Relaxed point defects in Ge3TiSn4O12 (I-42d)

Each is one defect in a periodic cell, named by the atoms that it adds and removes. Nearby atoms may have rearranged, and its site needn't be the most stable one. Unless it was free, the lattice is the bulk crystal's, which may come from another functional.

One Ti vacancy (Ge12O48Sn16Ti3), relaxed in r2SCAN:
79
Lattice="10.9008 0 0 0 -10.9008 0 10.9008 -10.9008 -10.9686" pbc="T T T"
O 19.15 -13.747 -10.958
O 18.993 -19.383 -10.867
O 13.414 -18.905 -10.94
Sn 20.982 -18.829 -10.936
Ti 16.55 -16.479 -10.914
Sn 18.681 -11.732 -10.885
Sn 14.058 -20.837 -10.617
O 11.57 -12.521 -10.182
O 10.332 -20.736 -9.949
O 16.002 -15.147 -9.8
O 17.195 -17.7 -9.684
Ge 14.852 -13.809 -9.621
Ge 18.033 -19.27 -9.427
O 15.915 -12.427 -9.386
O 16.728 -9.568 -9.301
O 11.08 -15.413 -8.996
O 10.34 -18.312 -8.832
Sn 13.922 -17.229 -8.527
Ti 16.18 -10.991 -8.291
O 14.137 -8.317 -8.313
O 13.756 -13.915 -8.245
Sn 11.538 -13.455 -8.155
Sn 18.609 -15.169 -8.103
Ge 10.712 -16.781 -7.976
O 8.079 -8.643 -7.977
Sn 10.025 -9.358 -7.802
O 11.928 -10.047 -7.736
O 9.376 -11.249 -7.458
O 14.664 -10.761 -7.259
O 17.487 -11.552 -7.191
Ge 13.447 -9.427 -7.172
O 12.195 -17.235 -7.136
O 9.293 -16.261 -7.018
O 14.803 -17.006 -6.523
O 8.334 -13.751 -6.529
Ge 8.151 -11.969 -6.468
O 6.641 -15.87 -6.315
Sn 14.702 -13.292 -6.173
O 10.232 -8.606 -5.941
O 12.772 -13.504 -5.555
O 13.5 -8.754 -5.565
Sn 6.162 -8.695 -5.634
Ge 16.054 -16.351 -5.49
Sn 13.084 -6.781 -5.166
Sn 8.508 -15.431 -5.105
O 8.004 -11.431 -4.827
O 15.331 -14.982 -4.661
O 7.854 -7.992 -4.488
O 5.535 -6.846 -4.471
Ge 9.543 -8.538 -4.362
Ge 11.953 -13.633 -4.027
O 11.134 -4.324 -3.925
O 10.755 -12.409 -3.813
O 4.821 -12.208 -3.602
O 5.775 -9.43 -3.648
O 10.343 -7.141 -3.573
O 9.666 -9.81 -3.193
Sn 8.997 -11.74 -3.1
Sn 13.288 -10.103 -3.013
O 8.288 -13.7 -2.847
O 2.852 -8.083 -2.801
Ge 5.512 -10.9 -2.683
Sn 6.593 -7.624 -2.749
Ti 10.886 -5.663 -2.697
Sn 4.404 -3.15 -2.664
O 13.15 -2.718 -2.717
O 7.105 -11.292 -1.969
O 12.44 -5.86 -1.704
O 4.195 -10.361 -1.609
O 9.539 -5.043 -1.644
Ge 2.805 -7.072 -1.393
Ge 8.261 -3.825 -1.412
O 9.623 -11.564 -1.072
O 6.875 -4.928 -1.132
O 1.433 -10.426 -0.964
O 4.323 -6.194 -1.048
Sn 1.231 -3.233 -0.726
O 3.133 -2.819 -0.165
Ge 0.095 -0.186 -0.043
